Relaxed structures: Im-3m Na(110) on I4/mmm Mn2Au(001)

8 cells of Na(110) on 9 of Mn2Au(001), with [1-1-2] along [010]; the film is strained by +2.7% and −3.2% in the plane and +0.7% along its normal. The learned potential PET-MAD placed the film on the substrate, for up to three pairs of terminations. DFT then relaxed up to 6 Å on each side of the interface, with the rest of the substrate held and the rest of the film rigid, and the same atoms of each slab alone.

The interface (Au27Mn54Na32), relaxed in r2SCAN+rVV10:
113
Lattice="-9.9185 0 0 -3.3062 -9.9185 0 0 0 35.84" pbc="T T F"
Mn -9.918 -6.612 6.828
Mn -6.612 -6.612 6.828
Mn -3.306 -6.612 6.828
Mn -9.918 -3.306 6.828
Mn -6.612 -3.306 6.828
Mn -3.306 -3.306 6.828
Mn -6.612 0 6.828
Mn -3.306 0 6.828
Mn 0 0 6.828
Mn -11.572 -8.265 8.202
Mn -8.265 -8.265 8.202
Mn -4.959 -8.265 8.202
Mn -8.265 -4.959 8.202
Mn -4.959 -4.959 8.202
Mn -1.653 -4.959 8.202
Mn -8.265 -1.653 8.202
Mn -4.959 -1.653 8.202
Mn -1.653 -1.653 8.202
Au -9.918 -6.612 9.628
Au -6.612 -6.612 9.628
Au -3.306 -6.612 9.628
Au -9.918 -3.306 9.628
Au -6.612 -3.306 9.628
Au -3.306 -3.306 9.628
Au -6.612 0 9.628
Au -3.306 0 9.628
Au 0 0 9.628
Mn -11.572 -8.265 11.055
Mn -8.265 -8.265 11.055
Mn -4.959 -8.265 11.055
Mn -8.265 -4.959 11.055
Mn -4.959 -4.959 11.055
Mn -1.653 -4.959 11.055
Mn -8.265 -1.653 11.055
Mn -4.959 -1.653 11.055
Mn -1.653 -1.653 11.055
Mn -9.918 -6.612 12.429
Mn -6.612 -6.612 12.429
Mn -3.306 -6.612 12.429
Mn -9.918 -3.306 12.429
Mn -6.612 -3.306 12.429
Mn -3.306 -3.306 12.429
Mn -6.612 0 12.429
Mn -3.306 0 12.429
Mn 0 0 12.429
Au -8.263 -8.266 13.848
Au -4.962 -8.265 13.849
Au -11.572 -8.266 13.851
Au -8.264 -4.957 13.852
Au -4.961 -4.957 13.852
Au -1.653 -4.957 13.852
Au -8.265 -1.655 13.852
Au -4.957 -1.655 13.852
Au -1.654 -1.656 13.852
Mn -9.917 -6.613 15.268
Mn -6.613 -6.61 15.278
Mn -3.307 -6.613 15.27
Mn -9.918 -3.306 15.281
Mn -6.611 -3.304 15.282
Mn -3.307 -3.309 15.282
Mn -6.611 0 15.27
Mn -3.305 -0.002 15.278
Mn -0.001 0 15.268
Mn -11.571 -8.266 16.689
Mn -8.25 -8.267 16.675
Mn -4.975 -8.264 16.675
Mn -11.569 -4.965 16.689
Mn -8.253 -4.954 16.691
Mn -4.974 -4.959 16.694
Mn -4.944 -1.655 16.693
Mn -1.665 -1.659 16.691
Mn -8.267 -1.648 16.689
Au -9.897 -9.903 18.017
Au -3.329 -9.917 18.012
Au -9.896 -6.614 18.012
Au -3.327 -6.629 18.017
Au -9.918 -3.306 18.044
Au -6.61 -9.909 18.059
Au -6.616 -6.622 18.059
Au -6.614 -3.276 18.051
Au -3.304 -3.337 18.051
Na -4.849 -8.325 20.023
Na -8.383 -8.205 20.026
Na -11.578 -5.247 20.033
Na -4.971 -4.971 20.024
Na -8.256 -4.832 20.021
Na -1.665 -1.778 20.019
Na -4.95 -1.642 20.026
Na -8.263 -1.363 20.033
Na -10.001 -9.052 23.032
Na -3.199 -7.519 23.021
Na -6.585 -6.483 23.054
Na -3.264 -3.792 23.088
Na -6.646 -2.84 23.087
Na -3.312 -0.141 23.054
Na -9.879 -5.217 23.219
Na -9.947 -1.439 23.22
Na -4.955 -8.892 26.012
Na -8.261 -7.652 26.012
Na -11.568 -6.413 26.012
Na -4.955 -5.173 26.012
Na -8.261 -3.933 26.012
Na -1.649 -2.693 26.012
Na -4.955 -1.454 26.012
Na -8.261 -0.214 26.012
Na -9.914 -8.888 28.988
Na -3.302 -7.648 28.988
Na -6.608 -6.409 28.988
Na -9.914 -5.169 28.988
Na -3.302 -3.929 28.988
Na -6.608 -2.689 28.988
Na -9.914 -1.449 28.988
Na -3.302 -0.21 28.988

The strained slab of Im-3m Na(110) alone (Na32), relaxed in r2SCAN+rVV10:
32
Lattice="-9.9185 0 0 -3.3062 -9.9185 0 0 0 22.4" pbc="T T F"
Na -4.983 -8.884 6.775
Na -8.284 -7.626 6.792
Na -11.593 -6.41 6.787
Na -4.977 -5.163 6.778
Na -8.276 -3.911 6.787
Na -1.664 -2.684 6.788
Na -4.973 -1.429 6.78
Na -8.291 -0.187 6.785
Na -9.929 -8.871 9.7
Na -3.334 -7.643 9.697
Na -6.625 -6.38 9.705
Na -9.943 -5.157 9.695
Na -3.326 -3.915 9.697
Na -6.624 -2.665 9.697
Na -9.928 -1.437 9.703
Na -3.32 -0.191 9.698
Na -4.953 -8.887 12.648
Na -8.259 -7.647 12.648
Na -11.566 -6.408 12.648
Na -4.953 -5.168 12.648
Na -8.259 -3.928 12.648
Na -1.647 -2.688 12.648
Na -4.953 -1.448 12.648
Na -8.259 -0.209 12.648
Na -9.912 -8.883 15.625
Na -3.3 -7.644 15.625
Na -6.606 -6.404 15.625
Na -9.912 -5.164 15.625
Na -3.3 -3.924 15.625
Na -6.606 -2.684 15.625
Na -9.912 -1.444 15.625
Na -3.3 -0.205 15.625

The interface (Au27Mn54Na32), relaxed in r2SCAN+rVV10:
113
Lattice="-9.9185 0 0 -3.3062 -9.9185 0 0 0 35.84" pbc="T T F"
Au -11.572 -8.265 6.751
Au -8.265 -8.265 6.751
Au -4.959 -8.265 6.751
Au -8.265 -4.959 6.751
Au -4.959 -4.959 6.751
Au -1.653 -4.959 6.751
Au -8.265 -1.653 6.751
Au -4.959 -1.653 6.751
Au -1.653 -1.653 6.751
Mn -9.918 -6.612 8.178
Mn -6.612 -6.612 8.178
Mn -3.306 -6.612 8.178
Mn -9.918 -3.306 8.178
Mn -6.612 -3.306 8.178
Mn -3.306 -3.306 8.178
Mn -6.612 0 8.178
Mn -3.306 0 8.178
Mn 0 0 8.178
Mn -11.572 -8.265 9.552
Mn -8.265 -8.265 9.552
Mn -4.959 -8.265 9.552
Mn -8.265 -4.959 9.552
Mn -4.959 -4.959 9.552
Mn -1.653 -4.959 9.552
Mn -8.265 -1.653 9.552
Mn -4.959 -1.653 9.552
Mn -1.653 -1.653 9.552
Au -9.918 -6.612 10.978
Au -6.612 -6.612 10.978
Au -3.306 -6.612 10.978
Au -9.918 -3.306 10.978
Au -6.612 -3.306 10.978
Au -3.306 -3.306 10.978
Au -6.612 0 10.978
Au -3.306 0 10.978
Au 0 0 10.978
Mn -11.572 -8.265 12.404
Mn -8.265 -8.265 12.404
Mn -4.959 -8.265 12.404
Mn -8.265 -4.959 12.404
Mn -4.959 -4.959 12.404
Mn -1.653 -4.959 12.404
Mn -8.265 -1.653 12.404
Mn -4.959 -1.653 12.404
Mn -1.653 -1.653 12.404
Mn -13.222 -9.914 13.773
Mn -9.922 -9.916 13.773
Mn -9.915 -6.615 13.773
Mn -6.615 -6.617 13.773
Mn -3.306 -6.613 13.773
Mn -9.914 -3.306 13.771
Mn -6.617 -3.306 13.771
Mn -3.306 -3.306 13.767
Mn -3.306 0.001 13.773
Au -11.569 -8.259 15.2
Au -8.268 -8.271 15.2
Au -4.959 -8.265 15.198
Au -11.564 -4.961 15.184
Au -8.265 -4.964 15.196
Au -4.967 -4.962 15.183
Au -4.967 -1.652 15.185
Au -8.266 -1.648 15.197
Au -1.646 -1.649 15.183
Mn -13.217 -9.913 16.707
Mn -9.911 -6.609 16.71
Mn -6.617 -6.615 16.707
Mn -3.309 -6.602 16.7
Mn -9.908 -3.305 16.692
Mn -6.626 -3.308 16.692
Mn -3.304 -3.306 16.665
Mn -6.62 -0.003 16.713
Mn -3.308 -0.011 16.699
Mn -4.961 -4.94 17.917
Mn -1.651 -4.928 17.924
Mn -4.96 -1.694 17.925
Mn -1.648 -1.662 17.917
Mn -8.26 -8.293 17.956
Mn -4.963 -8.271 17.95
Mn -11.575 -8.228 17.957
Mn -8.262 -4.96 17.966
Mn -8.273 -1.656 17.967
Na -3.305 -9.672 20.227
Na -6.608 -6.852 20.225
Na -9.911 -6.588 20.215
Na -3.303 -6.154 20.25
Na -6.498 -3.42 20.208
Na -10.048 -3.189 20.21
Na -3.313 -0.454 20.247
Na -6.618 -0.022 20.205
Na -8.27 -5.104 23.141
Na -1.738 -4.061 23.125
Na -4.859 -2.592 23.118
Na -8.242 -1.525 23.138
Na -8.222 -8.77 23.17
Na -11.601 -7.785 23.17
Na -4.982 -6.416 23.322
Na -1.616 -0.25 23.319
Na -3.298 -8.902 26.099
Na -6.605 -7.662 26.099
Na -9.911 -6.422 26.099
Na -3.298 -5.182 26.099
Na -6.605 -3.942 26.099
Na -9.911 -2.703 26.099
Na -3.298 -1.463 26.099
Na -6.605 -0.223 26.099
Na -8.258 -8.898 29.076
Na -11.564 -7.658 29.076
Na -4.951 -6.418 29.076
Na -8.257 -5.178 29.076
Na -1.645 -3.938 29.076
Na -4.951 -2.699 29.076
Na -8.258 -1.459 29.076
Na -1.645 -0.219 29.076
